Relaxed surfaces of Ba2TeCdO6 (I4/m)

Miller indices refer to the conventional cell with roughly a = 5.9 Å, c = 8.4 Å. A slab's termination, or an adsorbate's site, needn't be the most stable one. Unless it was free, the lattice is the bulk crystal's, which may come from another functional.

A (101) slab (12 Ba, 6 Cd, 36 O and 6 Te atoms), relaxed in r2SCAN+rVV10 with the first 22 atoms held:
60
Lattice="5.8896 0 0 0 10.226 0 0 0 30.244" pbc="T T F"
Cd 0 0.025 12.715
Cd 2.945 5.138 12.715
Ba 2.945 1.733 13.918
O 4.626 4.281 13.931
Ba 0 6.846 13.918
O 1.681 9.394 13.931
O 0 1.865 14.011
O 2.945 6.978 14.011
O 1.456 4.169 14.089
O 4.401 9.282 14.089
Te 0 3.442 15.122
Te 2.945 8.555 15.122
O 4.433 2.714 16.155
O 0 5.018 16.233
O 1.488 7.827 16.155
O 2.945 10.131 16.233
Ba 0 0.037 16.326
O 1.263 2.603 16.313
Ba 2.945 5.15 16.326
O 4.208 7.716 16.313
Cd 2.945 1.746 17.529
Cd 0 6.859 17.529
Cd 0.219 3.277 8.383
O 2.181 2.752 8.745
Ba 0.06 9.936 9.146
O 5.753 5.168 9.217
Ba 2.994 5.384 9.217
O 2.878 0.079 9.265
O 4.719 2.097 9.341
O 1.436 7.502 9.288
O 4.56 7.644 9.281
Te 3.003 1.693 10.202
Te 0.012 6.808 10.307
O 1.369 1.214 11.166
O 3.071 3.353 11.216
O 1.295 5.895 11.444
O 4.506 6.078 11.447
Ba 2.969 8.547 11.425
O 0.099 8.386 11.469
O 4.091 0.863 11.599
Ba 5.854 3.444 11.641
Ba 0.035 3.44 18.603
O 1.799 6.021 18.645
O 1.384 0.806 18.797
O 4.595 0.989 18.8
Ba 2.921 8.562 18.819
O 5.791 8.723 18.775
O 2.818 3.53 19.028
O 4.52 5.669 19.078
Te 5.878 0.075 19.937
Te 2.886 5.191 20.042
O 1.171 4.787 20.903
Ba 2.895 1.499 21.027
O 0.136 1.716 21.027
O 3.012 6.804 20.979
O 1.329 9.466 20.963
O 4.453 9.608 20.956
Ba 5.83 7.174 21.098
O 3.708 4.132 21.499
Cd 5.671 3.607 21.861

A (101) slab (20 Ba, 10 Cd, 60 O and 10 Te atoms), relaxed in r2SCAN+rVV10 with the first 38 atoms held:
100
Lattice="5.8896 0 0 0 10.226 0 0 0 39.8734" pbc="T T F"
O 4.433 2.714 16.155
O 0 5.018 16.233
O 1.488 7.827 16.155
O 2.945 10.131 16.233
Ba 0 0.037 16.326
O 1.263 2.603 16.313
Ba 2.945 5.15 16.326
O 4.208 7.716 16.313
Cd 2.945 1.746 17.529
Cd 0 6.859 17.529
O 4.626 0.889 18.746
Ba 0 3.454 18.733
O 1.681 6.002 18.746
Ba 2.945 8.567 18.733
O 2.945 3.586 18.826
O 0 8.699 18.826
O 1.456 0.777 18.904
O 4.401 5.89 18.904
Te 0 0.05 19.937
Te 2.945 5.163 19.937
O 0 1.626 21.047
O 1.488 4.435 20.969
O 2.945 6.739 21.047
O 4.433 9.548 20.969
Ba 2.945 1.758 21.14
O 4.208 4.324 21.127
Ba 0 6.871 21.14
O 1.263 9.437 21.127
Cd 0 3.467 22.344
Cd 2.945 8.58 22.344
Ba 0 0.062 23.548
Ba 2.945 5.175 23.548
O 2.945 0.194 23.641
O 1.681 2.609 23.561
O 0 5.307 23.641
O 4.626 7.722 23.561
O 4.401 2.498 23.719
O 1.456 7.611 23.719
Cd 0.24 3.258 8.408
O 2.214 2.745 8.701
Ba 0.068 9.917 9.105
O 5.757 5.153 9.236
Ba 3 5.378 9.214
O 2.878 0.07 9.255
O 4.73 2.071 9.336
O 1.435 7.492 9.278
O 4.563 7.631 9.275
Te 3.006 1.691 10.181
Te 0.015 6.802 10.307
O 1.351 1.236 11.119
O 3.072 3.358 11.186
Ba 2.973 8.537 11.412
O 1.304 5.907 11.45
O 4.509 6.084 11.458
O 0.102 8.394 11.454
O 4.064 0.859 11.598
Ba 5.845 3.458 11.665
Cd 0.011 0.059 12.648
Cd 2.943 5.117 12.724
Ba 2.945 1.701 13.928
Ba 0.001 6.885 13.908
O 1.675 9.421 13.929
O 5.885 1.859 14.019
O 4.602 4.268 13.959
O 2.93 6.975 14.013
O 1.444 4.153 14.073
O 4.409 9.288 14.09
Te 5.887 3.438 15.136
Te 2.944 8.557 15.11
Te 0.003 6.887 24.737
Te 2.945 1.768 24.764
O 1.481 1.037 25.783
O 4.446 6.172 25.801
O 4.215 0.905 25.944
O 2.96 3.35 25.861
O 1.288 6.057 25.915
O 0.004 8.467 25.855
Ba 2.944 8.624 25.945
Ba 5.889 3.441 25.965
Cd 2.947 5.209 27.149
Cd 5.879 0.041 27.225
Ba 0.044 6.868 28.209
O 1.826 9.466 28.276
O 5.787 1.931 28.419
O 1.38 4.241 28.415
O 4.586 4.419 28.423
Ba 2.917 1.788 28.462
O 2.818 6.968 28.687
O 4.539 9.09 28.755
Te 5.874 3.524 29.566
Te 2.883 8.634 29.692
O 1.159 8.254 30.537
O 3.011 0.03 30.618
O 1.327 2.695 30.598
O 4.455 2.834 30.596
O 0.133 5.173 30.638
Ba 2.889 4.948 30.659
Ba 5.821 0.409 30.768
O 3.676 7.581 31.172
Cd 5.649 7.067 31.465
